Relaxed point defects in Zr4SiGe3Ni4 (P-43m)

Each is one defect in a periodic cell, named by the atoms that it adds and removes. Nearby atoms may have rearranged, and its site needn't be the most stable one. Unless it was free, the lattice is the bulk crystal's, which may come from another functional.

Ni in place of one Ge atom (Ge26Ni37Si9Zr36, charge -3, atomic moments summing to 0.8 μB), relaxed in r2SCAN+rVV10:
108
Lattice="0 -5.8249 -11.6497 -11.6497 0 5.8249 -5.8249 11.6497 0" pbc="T T T"
Ni -4.351 1.483 -10.182
Ni -7.284 4.355 -10.181
Zr -5.804 -2.88 -8.768
Zr -5.812 2.93 -8.751
Ge -5.822 -5.808 -8.74
Si -2.912 -2.904 -8.741
Zr -8.739 0.001 -8.735
Ge -5.821 0.019 -8.745
Zr -2.914 0.016 -8.739
Si -8.737 2.918 -8.739
Zr -8.742 5.82 -8.739
Ge -5.826 5.843 -8.737
Ni -7.255 -4.278 -7.373
Ni -10.172 -1.476 -7.297
Ni -4.346 -1.458 -7.301
Ni -7.296 1.481 -7.304
Ni -10.193 4.352 -7.297
Ni -4.354 4.351 -7.303
Ni -7.32 7.299 -7.292
Zr -8.735 -2.999 -5.822
Ge -11.641 -2.906 -5.809
Ge -5.83 -2.911 -5.842
Zr -2.934 -2.918 -5.823
Ge -0.008 -2.916 -5.826
Ge -14.559 0.034 -5.832
Zr -11.648 0.003 -5.823
Ge -8.733 -0.026 -5.823
Zr -5.83 0 -5.826
Ge -2.912 0.002 -5.822
Ge -11.65 2.909 -5.812
Zr -8.747 2.91 -5.829
Ge -5.826 2.913 -5.831
Zr -14.563 3.003 -5.825
Zr -17.328 5.823 -5.82
Ni -14.561 5.823 -5.829
Zr -11.8 5.825 -5.825
Ge -8.79 5.822 -5.828
Zr -5.845 5.818 -5.837
Ni -13.132 -1.458 -4.35
Ni -7.297 -1.478 -4.351
Ni -1.493 -1.481 -4.355
Ni -7.305 4.341 -4.352
Ni -10.203 7.29 -4.356
Ni -10.217 -4.276 -4.279
Ni -10.159 1.46 -4.345
Ni -4.35 1.474 -4.347
Ni -13.083 4.278 -4.279
Zr -14.566 5.825 -3.001
Zr -11.672 -2.883 -2.884
Si -8.751 -2.909 -2.906
Ge -11.645 0.003 -2.903
Zr -8.731 -0.01 -2.899
Ge -5.82 -0.003 -2.912
Zr -2.907 0.002 -2.904
Si -14.548 2.914 -2.908
Zr -11.63 2.887 -2.884
Si -8.727 2.907 -2.908
Zr -5.823 2.911 -2.915
Si -2.899 2.912 -2.914
Ge -11.654 5.811 -2.908
Zr -8.755 5.821 -2.921
Ge -5.83 5.816 -2.923
Zr -11.67 8.726 -2.919
Si -8.755 8.731 -2.915
Zr -5.849 8.708 -2.94
Ni -10.176 -1.462 -1.451
Ni -4.353 -1.48 -1.477
Ni -13.12 1.46 -1.451
Ni -7.288 1.473 -1.469
Ni -1.453 1.469 -1.468
Ni -10.165 4.346 -1.459
Ni -4.347 4.351 -1.483
Ni -13.125 7.294 -1.476
Ni -7.317 7.287 -1.481
Zr -11.649 -0.003 0.023
Ge -8.726 0.004 0.035
Zr -5.813 -0.002 0.006
Ge -2.861 0.005 -0.002
Zr -14.563 2.916 -0.002
Ge -11.643 2.909 0.015
Zr -8.731 2.909 0.013
Ge -5.813 2.92 -0.011
Zr -2.898 2.92 -0.007
Ge -14.565 5.823 -0.033
Zr -11.654 5.825 0.002
Ge -8.737 5.83 -0.003
Zr -5.818 5.838 -0.01
Zr -14.56 8.735 0.003
Ge -11.648 8.738 0
Zr -8.735 8.743 0.003
Ge -5.821 8.739 -0.019
Ni -10.172 1.474 1.486
Ni -4.335 1.479 1.46
Ni -13.118 4.345 1.478
Ni -7.293 4.373 1.457
Ni -16.008 7.277 1.452
Ni -10.179 7.305 1.477
Ni -13.119 10.176 1.477
Ge -11.645 -0.013 2.914
Zr -11.634 2.904 2.929
Si -8.72 2.919 2.912
Zr -14.56 5.832 2.904
Ge -11.647 5.829 2.915
Si -14.575 8.733 2.905
Zr -11.665 8.749 2.923
Zr -8.734 -0.001 2.997
Ni -13.124 7.302 4.349
Ni -16.04 10.102 4.278

Ni in place of one Si atom (Ge27Ni37Si8Zr36, charge -3, atomic moments summing to 0.9 μB), relaxed in r2SCAN+rVV10:
108
Lattice="0 -5.8249 -11.6497 -11.6497 0 5.8249 -5.8249 11.6497 0" pbc="T T T"
Ni -4.346 1.48 -10.189
Ni -7.317 4.338 -10.183
Ge -5.811 0.011 -8.752
Ge -5.829 5.834 -8.758
Zr -5.816 -2.911 -8.73
Si -2.874 -2.905 -8.743
Zr -8.728 -0.002 -8.725
Zr -2.899 0.016 -8.747
Si -8.735 2.919 -8.741
Zr -5.818 2.93 -8.746
Zr -8.734 5.831 -8.738
Ni -7.298 -4.343 -7.286
Ni -10.166 -1.471 -7.282
Ni -4.332 -1.466 -7.317
Ni -7.292 1.497 -7.315
Ni -10.179 4.359 -7.298
Ni -4.348 4.364 -7.304
Ni -7.291 7.307 -7.305
Zr -5.79 0.041 -5.858
Ge -11.652 -2.921 -5.825
Ge -5.816 -2.896 -5.827
Zr -2.914 -2.908 -5.829
Ge -14.549 0.006 -5.83
Zr -11.634 -0.007 -5.808
Ge -8.712 0.012 -5.824
Ge -2.908 0.015 -5.832
Zr -14.557 2.925 -5.837
Ge -11.644 2.92 -5.826
Zr -8.736 2.919 -5.825
Ge -5.818 2.938 -5.833
Ge -14.572 5.83 -5.832
Zr -11.661 5.84 -5.814
Ge -8.731 5.834 -5.83
Zr -5.809 5.849 -5.845
Zr -8.745 -2.892 -5.716
Ni -10.26 -4.438 -4.43
Ni -13.112 -1.471 -4.351
Ni -7.199 -1.386 -4.428
Ni -10.167 1.471 -4.352
Ni -4.338 1.5 -4.355
Ni -13.124 4.361 -4.356
Ni -7.29 4.361 -4.36
Ni -10.176 7.299 -4.355
Ni -1.491 -1.47 -4.342
Zr -11.549 -2.905 -2.916
Ni -8.713 -2.928 -2.92
Zr -5.887 -2.9 -2.908
Zr -8.738 -0.098 -2.92
Ge -11.646 0.014 -2.9
Ge -5.821 0.009 -2.928
Zr -2.928 0.004 -2.913
Zr -11.644 2.922 -2.918
Si -8.729 2.882 -2.912
Zr -5.826 2.916 -2.914
Si -2.908 2.922 -2.913
Si -14.557 2.953 -2.922
Ge -11.64 5.826 -2.903
Zr -8.741 5.82 -2.918
Ge -5.82 5.829 -2.924
Zr -14.571 5.913 -2.906
Si -8.767 8.738 -2.916
Zr -5.835 8.735 -2.927
Ni -4.357 -1.471 -1.471
Ni -13.132 1.5 -1.478
Ni -7.297 1.466 -1.478
Ni -1.49 1.475 -1.484
Ni -10.151 4.333 -1.472
Ni -4.348 4.357 -1.474
Ni -7.297 7.291 -1.477
Ni -10.266 -1.378 -1.397
Ni -13.031 7.217 -1.409
Zr -14.567 8.74 -0.122
Ge -11.654 -2.891 -0.004
Zr -11.679 0.036 0.027
Ge -8.749 0.005 0
Zr -5.842 -0.01 -0.01
Ge -2.926 0 -0.002
Zr -14.559 2.938 -0.004
Ge -11.64 2.918 0.005
Zr -8.725 2.904 0.013
Ge -5.818 2.91 -0.002
Zr -2.908 2.917 0.004
Ge -14.538 5.838 -0.002
Zr -11.614 5.799 0.026
Ge -8.719 5.82 0.002
Zr -5.818 5.825 -0.005
Ge -11.646 8.728 0.003
Zr -8.749 8.732 -0.006
Ge -5.824 8.729 -0.012
Zr -5.856 11.62 -0.03
Ni -10.171 1.487 1.493
Ni -4.354 1.472 1.469
Ni -13.115 4.347 1.493
Ni -7.284 4.354 1.477
Ni -15.995 7.306 1.459
Ni -10.161 7.296 1.491
Ni -13.129 10.172 1.46
Ge -11.652 0.002 2.91
Zr -8.731 0.002 2.914
Ge -5.823 0.005 2.909
Zr -11.644 2.917 2.931
Zr -14.56 5.835 2.907
Ge -11.641 5.829 2.928
Si -14.56 8.741 2.866
Zr -11.653 8.744 2.908
Si -8.726 2.917 2.955
Ni -16.002 10.162 4.329
Ni -13.114 7.298 4.352

One Zr vacancy (Ge27Ni36Si9Zr35, charge -4), relaxed in r2SCAN+rVV10:
107
Lattice="0 -5.8249 -11.6497 -11.6497 0 5.8249 -5.8249 11.6497 0" pbc="T T T"
Ni -4.346 1.463 -10.171
Ni -7.333 4.314 -10.144
Zr -5.827 2.934 -8.759
Zr -8.722 5.823 -8.759
Ge -5.826 5.824 -8.846
Zr -5.827 -2.909 -8.741
Si -2.912 -2.912 -8.738
Ge -5.821 0.01 -8.741
Zr -2.911 0 -8.733
Si -8.733 2.919 -8.746
Ni -7.291 -4.347 -7.305
Ni -10.168 -1.463 -7.305
Ni -4.356 -1.471 -7.294
Ni -7.299 1.471 -7.295
Ni -10.184 4.347 -7.296
Ni -4.348 4.342 -7.286
Ni -7.306 7.299 -7.29
Ge -11.648 -3.017 -5.824
Zr -8.76 -2.935 -5.824
Ge -5.832 -2.915 -5.828
Zr -2.917 -2.915 -5.824
Ge 0 -2.914 -5.826
Ge -14.558 0.001 -5.824
Zr -11.651 -0.025 -5.822
Ge -8.738 -0.006 -5.825
Zr -5.828 0 -5.823
Ge -2.908 -0.001 -5.817
Zr -14.584 2.93 -5.825
Ge -11.656 2.902 -5.824
Zr -8.741 2.912 -5.832
Ge -5.824 2.914 -5.831
Zr -2.911 2.909 -5.818
Ge -14.668 5.823 -5.826
Zr -11.681 5.819 -5.828
Ge -8.747 5.823 -5.836
Zr -5.831 5.825 -5.848
Ni -1.48 -1.481 -4.361
Ni -4.354 1.472 -4.352
Ni -7.302 4.347 -4.354
Ni -10.187 7.291 -4.356
Ni -10.144 -4.32 -4.318
Ni -13.126 -1.465 -4.344
Ni -7.297 -1.472 -4.35
Ni -10.173 1.469 -4.348
Ni -13.114 4.341 -4.344
Zr -11.651 -2.935 -2.93
Si -8.743 -2.921 -2.918
Zr -5.833 -2.916 -2.915
Ge -11.646 -0.009 -2.903
Zr -8.738 -0.009 -2.909
Ge -5.817 0.002 -2.911
Zr -2.892 -0.003 -2.888
Si -14.561 2.91 -2.909
Zr -11.653 2.906 -2.909
Si -8.734 2.911 -2.915
Zr -5.818 2.915 -2.913
Si -2.902 2.908 -2.906
Zr -14.587 5.82 -2.931
Ge -11.656 5.821 -2.915
Zr -8.741 5.826 -2.918
Ge -5.825 5.834 -2.924
Si -8.739 8.737 -2.916
Zr -5.825 8.759 -2.894
Ni -10.172 -1.475 -1.467
Ni -4.363 -1.481 -1.479
Ni -13.117 1.468 -1.463
Ni -7.294 1.475 -1.476
Ni -1.504 1.506 -1.505
Ni -10.174 4.347 -1.475
Ni -4.353 4.356 -1.477
Ni -13.122 7.295 -1.471
Ni -7.304 7.286 -1.484
Zr -11.645 -0.006 0.028
Ge -8.724 0.003 0.007
Zr -5.802 0.001 0.002
Ge -2.802 0.001 -0.001
Ge -11.643 2.91 0.006
Zr -8.731 2.915 0.002
Ge -5.813 2.924 -0.003
Zr -2.89 2.895 0
Ge -14.563 5.826 -0.007
Zr -11.652 5.824 0.001
Ge -8.733 5.833 -0.006
Zr -5.821 5.853 -0.005
Zr -14.565 8.737 0.002
Ge -11.643 8.739 -0.002
Zr -8.717 8.759 -0.002
Ge -5.824 8.847 -0.003
Ni -10.167 1.479 1.464
Ni -4.36 1.479 1.475
Ni -13.123 4.352 1.472
Ni -7.294 4.36 1.467
Ni -16.001 7.293 1.468
Ni -10.18 7.295 1.471
Ni -13.118 10.173 1.47
Zr -8.756 -0.002 2.932
Ge -5.824 0.002 2.91
Zr -11.649 2.891 2.935
Si -8.733 2.916 2.911
Zr -14.564 5.826 2.915
Ge -11.648 5.82 2.913
Zr -8.736 5.833 2.909
Si -14.565 8.741 2.917
Zr -11.653 8.739 2.913
Ge -11.646 0 3.018
Ni -15.966 10.139 4.317
Ni -13.119 7.291 4.35
